Relaxed structures from a DFT study of CH2CH(C)O adsorbed on Rh(211)

They can include metastable forms and reference structures, such as a clean host or a free molecule. Learned potentials proposed many of the starting structures, and made any amorphous part.

A slab (C3H3ORh72), relaxed in rev-vdW-DF2 with the first 36 atoms held:
79
Lattice="10.4379 0 0 -2.0876 10.227 0 0 0 25" pbc="T T F"
Rh 9.394 0.852 6
Rh 7.307 2.557 6
Rh 5.219 4.261 6
Rh 3.131 5.966 6
Rh 1.044 7.67 6
Rh -1.044 9.375 6
Rh 3.479 0 6.778
Rh 1.392 1.704 6.778
Rh -0.696 3.409 6.778
Rh 7.654 5.114 6.778
Rh 5.567 6.818 6.778
Rh 3.479 8.523 6.778
Rh 5.915 0.852 7.556
Rh 3.827 2.557 7.556
Rh 1.74 4.261 7.556
Rh -0.348 5.966 7.556
Rh 8.002 7.67 7.556
Rh 5.915 9.375 7.556
Rh 0 0 8.334
Rh 8.35 1.704 8.334
Rh 6.263 3.409 8.334
Rh 4.175 5.114 8.334
Rh 2.088 6.818 8.334
Rh 0 8.523 8.334
Rh 2.436 0.852 9.112
Rh 0.348 2.557 9.112
Rh 8.698 4.261 9.112
Rh 6.611 5.966 9.112
Rh 4.523 7.67 9.112
Rh 2.436 9.375 9.112
Rh 6.959 0 9.89
Rh 4.871 1.704 9.89
Rh 2.783 3.409 9.89
Rh 0.696 5.114 9.89
Rh -1.392 6.818 9.89
Rh 6.959 8.523 9.89
Rh 9.395 0.854 10.638
Rh 5.217 4.244 10.638
Rh 1.021 7.66 10.639
Rh 7.299 2.541 10.651
Rh 3.12 5.951 10.659
Rh -1.058 9.365 10.651
Rh 1.377 1.684 11.405
Rh 9.726 3.389 11.4
Rh 7.638 5.091 11.395
Rh 5.544 6.797 11.407
Rh 3.461 8.493 11.407
Rh 1.374 10.202 11.395
Rh 5.917 0.848 12.175
Rh 3.836 2.569 12.175
Rh 1.732 4.246 12.18
Rh -0.328 5.958 12.202
Rh 8.001 7.668 12.175
Rh 5.926 9.388 12.16
Rh 8.346 1.702 13.031
Rh 6.255 3.416 13.02
Rh 0.009 8.518 13.02
Rh 8.347 10.223 13.03
Rh 4.166 5.087 13.126
Rh 2.067 6.808 13.112
Rh 2.424 0.816 13.705
Rh 0.324 2.547 13.714
Rh 8.676 4.25 13.701
Rh 6.64 5.945 13.704
Rh 2.414 9.403 13.707
Rh 4.524 7.667 13.81
Rh 4.846 1.658 14.408
Rh 2.743 3.288 14.442
Rh 8.996 6.797 14.413
Rh 6.924 8.478 14.409
Rh 4.836 10.182 14.409
Rh 0.613 5.048 14.476
C 3.363 6.275 14.54
C 2.926 5.772 15.914
O 1.514 5.805 16.02
C 3.421 4.332 16.087
H 4.515 4.279 16.191
H 3.335 6.438 16.706
H 2.911 3.843 16.935

A slab (C3H3ORh72), relaxed in rev-vdW-DF2 with the first 36 atoms held:
79
Lattice="10.4379 0 0 -2.0876 10.227 0 0 0 25" pbc="T T F"
Rh 9.394 0.852 6
Rh 7.307 2.557 6
Rh 5.219 4.261 6
Rh 3.131 5.966 6
Rh 1.044 7.67 6
Rh -1.044 9.375 6
Rh 3.479 0 6.778
Rh 1.392 1.704 6.778
Rh -0.696 3.409 6.778
Rh 7.654 5.114 6.778
Rh 5.567 6.818 6.778
Rh 3.479 8.523 6.778
Rh 5.915 0.852 7.556
Rh 3.827 2.557 7.556
Rh 1.74 4.261 7.556
Rh -0.348 5.966 7.556
Rh 8.002 7.67 7.556
Rh 5.915 9.375 7.556
Rh 0 0 8.334
Rh 8.35 1.704 8.334
Rh 6.263 3.409 8.334
Rh 4.175 5.114 8.334
Rh 2.088 6.818 8.334
Rh 0 8.523 8.334
Rh 2.436 0.852 9.112
Rh 0.348 2.557 9.112
Rh 8.698 4.261 9.112
Rh 6.611 5.966 9.112
Rh 4.523 7.67 9.112
Rh 2.436 9.375 9.112
Rh 6.959 0 9.89
Rh 4.871 1.704 9.89
Rh 2.783 3.409 9.89
Rh 0.696 5.114 9.89
Rh -1.392 6.818 9.89
Rh 6.959 8.523 9.89
Rh 9.392 0.853 10.643
Rh 7.298 2.543 10.65
Rh 5.231 4.246 10.63
Rh -1.052 9.37 10.648
Rh 3.115 5.955 10.651
Rh 1.032 7.64 10.694
Rh 1.375 1.686 11.402
Rh 9.716 3.391 11.404
Rh 7.623 5.101 11.439
Rh 5.561 6.803 11.391
Rh 3.457 8.493 11.399
Rh 1.369 10.199 11.397
Rh 5.918 0.849 12.171
Rh 3.832 2.548 12.169
Rh 1.728 4.256 12.17
Rh -0.364 5.957 12.194
Rh 7.985 7.664 12.185
Rh 5.945 9.391 12.154
Rh 10.436 0 13.038
Rh 8.354 1.718 13.033
Rh 6.263 3.381 13.005
Rh 4.133 5.06 12.971
Rh -0.019 8.521 13.037
Rh 2.093 6.858 13.13
Rh 2.414 0.82 13.707
Rh 0.32 2.552 13.71
Rh 8.699 4.272 13.723
Rh 4.515 7.769 13.723
Rh 2.422 9.409 13.706
Rh 6.514 5.935 13.884
Rh 6.945 0.005 14.412
Rh 4.84 1.666 14.41
Rh 2.729 3.301 14.42
Rh 8.962 6.78 14.423
Rh 6.96 8.544 14.43
Rh 0.675 5.06 14.463
C 4.593 6.037 14.619
O 2.244 6.294 15.193
C 3.535 5.805 15.696
C 3.438 4.332 16.056
H 4.425 3.933 16.344
H 3.747 6.432 16.588
H 2.704 4.16 16.862

A slab (C3H3ORh72), relaxed in rev-vdW-DF2 with the first 36 atoms held:
79
Lattice="10.4379 0 0 -2.0876 10.227 0 0 0 25" pbc="T T F"
Rh 9.394 0.852 6
Rh 7.307 2.557 6
Rh 5.219 4.261 6
Rh 3.131 5.966 6
Rh 1.044 7.67 6
Rh -1.044 9.375 6
Rh 3.479 0 6.778
Rh 1.392 1.704 6.778
Rh -0.696 3.409 6.778
Rh 7.654 5.114 6.778
Rh 5.567 6.818 6.778
Rh 3.479 8.523 6.778
Rh 5.915 0.852 7.556
Rh 3.827 2.557 7.556
Rh 1.74 4.261 7.556
Rh -0.348 5.966 7.556
Rh 8.002 7.67 7.556
Rh 5.915 9.375 7.556
Rh 0 0 8.334
Rh 8.35 1.704 8.334
Rh 6.263 3.409 8.334
Rh 4.175 5.114 8.334
Rh 2.088 6.818 8.334
Rh 0 8.523 8.334
Rh 2.436 0.852 9.112
Rh 0.348 2.557 9.112
Rh 8.698 4.261 9.112
Rh 6.611 5.966 9.112
Rh 4.523 7.67 9.112
Rh 2.436 9.375 9.112
Rh 6.959 0 9.89
Rh 4.871 1.704 9.89
Rh 2.783 3.409 9.89
Rh 0.696 5.114 9.89
Rh -1.392 6.818 9.89
Rh 6.959 8.523 9.89
Rh 9.393 0.853 10.637
Rh 5.213 4.242 10.648
Rh 1.02 7.665 10.626
Rh -1.059 9.365 10.644
Rh 7.298 2.543 10.654
Rh 3.122 5.95 10.657
Rh 1.373 1.689 11.403
Rh 9.727 3.388 11.41
Rh 7.638 5.093 11.397
Rh 5.542 6.795 11.415
Rh 3.463 8.495 11.402
Rh 1.374 10.203 11.391
Rh 5.921 0.853 12.169
Rh 3.819 2.582 12.184
Rh 1.723 4.242 12.19
Rh -0.324 5.958 12.202
Rh 7.999 7.673 12.174
Rh 5.919 9.386 12.166
Rh 8.351 1.704 13.042
Rh 6.265 3.419 13.028
Rh 0.007 8.518 13
Rh 8.347 10.212 13.027
Rh 2.069 6.801 13.051
Rh 4.173 5.091 13.183
Rh 2.416 0.826 13.682
Rh 0.323 2.514 13.703
Rh 8.694 4.249 13.71
Rh 6.646 5.949 13.706
Rh 2.416 9.399 13.692
Rh 4.511 7.676 13.825
Rh 4.839 1.65 14.403
Rh 8.992 6.8 14.412
Rh 6.924 8.476 14.41
Rh 4.827 10.197 14.411
Rh 2.827 3.248 14.47
C 3.317 6.302 14.546
Rh 0.587 5.187 14.562
H 1.238 7.664 15.696
O 2.21 4.552 15.837
C 2.668 5.948 15.869
C 1.293 6.604 15.969
H 3.362 6.076 16.723
H 0.8 6.378 16.925

A slab (C3H3ORh72), relaxed in rev-vdW-DF2 with the first 36 atoms held:
79
Lattice="10.4379 0 0 -2.0876 10.227 0 0 0 25" pbc="T T F"
Rh 9.394 0.852 6
Rh 7.307 2.557 6
Rh 5.219 4.261 6
Rh 3.131 5.966 6
Rh 1.044 7.67 6
Rh -1.044 9.375 6
Rh 3.479 0 6.778
Rh 1.392 1.704 6.778
Rh -0.696 3.409 6.778
Rh 7.654 5.114 6.778
Rh 5.567 6.818 6.778
Rh 3.479 8.523 6.778
Rh 5.915 0.852 7.556
Rh 3.827 2.557 7.556
Rh 1.74 4.261 7.556
Rh -0.348 5.966 7.556
Rh 8.002 7.67 7.556
Rh 5.915 9.375 7.556
Rh 0 0 8.334
Rh 8.35 1.704 8.334
Rh 6.263 3.409 8.334
Rh 4.175 5.114 8.334
Rh 2.088 6.818 8.334
Rh 0 8.523 8.334
Rh 2.436 0.852 9.112
Rh 0.348 2.557 9.112
Rh 8.698 4.261 9.112
Rh 6.611 5.966 9.112
Rh 4.523 7.67 9.112
Rh 2.436 9.375 9.112
Rh 6.959 0 9.89
Rh 4.871 1.704 9.89
Rh 2.783 3.409 9.89
Rh 0.696 5.114 9.89
Rh -1.392 6.818 9.89
Rh 6.959 8.523 9.89
Rh 9.391 0.85 10.644
Rh 7.302 2.55 10.649
Rh 1.024 7.673 10.634
Rh -1.057 9.366 10.649
Rh 5.204 4.243 10.672
Rh 3.13 5.944 10.654
Rh 1.378 1.679 11.406
Rh 9.729 3.39 11.398
Rh 7.634 5.09 11.394
Rh 5.532 6.782 11.409
Rh 3.466 8.509 11.383
Rh 1.385 10.195 11.421
Rh 5.916 0.841 12.181
Rh 3.825 2.555 12.19
Rh 1.741 4.25 12.176
Rh -0.343 5.955 12.188
Rh 7.996 7.669 12.17
Rh 5.918 9.402 12.162
Rh -0.001 0.009 13.029
Rh 8.349 1.715 13.038
Rh 6.252 3.407 13.038
Rh 2.062 6.779 12.966
Rh -0.034 8.527 13.006
Rh 4.181 5.11 13.26
Rh 2.426 0.823 13.706
Rh 0.339 2.557 13.708
Rh 8.692 4.248 13.701
Rh 6.644 5.951 13.7
Rh 4.6 7.691 13.732
Rh 2.413 9.324 13.852
Rh 6.977 0.022 14.431
Rh 4.836 1.62 14.417
Rh 9.002 6.798 14.414
Rh 6.961 8.509 14.412
Rh 2.744 3.284 14.467
Rh 0.642 5.078 14.452
C 2.856 7.518 14.617
C 3.802 5.35 15.35
H 4.803 5.527 15.781
C 2.8 6.484 15.752
H 3.45 4.416 15.915
O 1.503 5.987 15.944
H 3.127 6.938 16.712
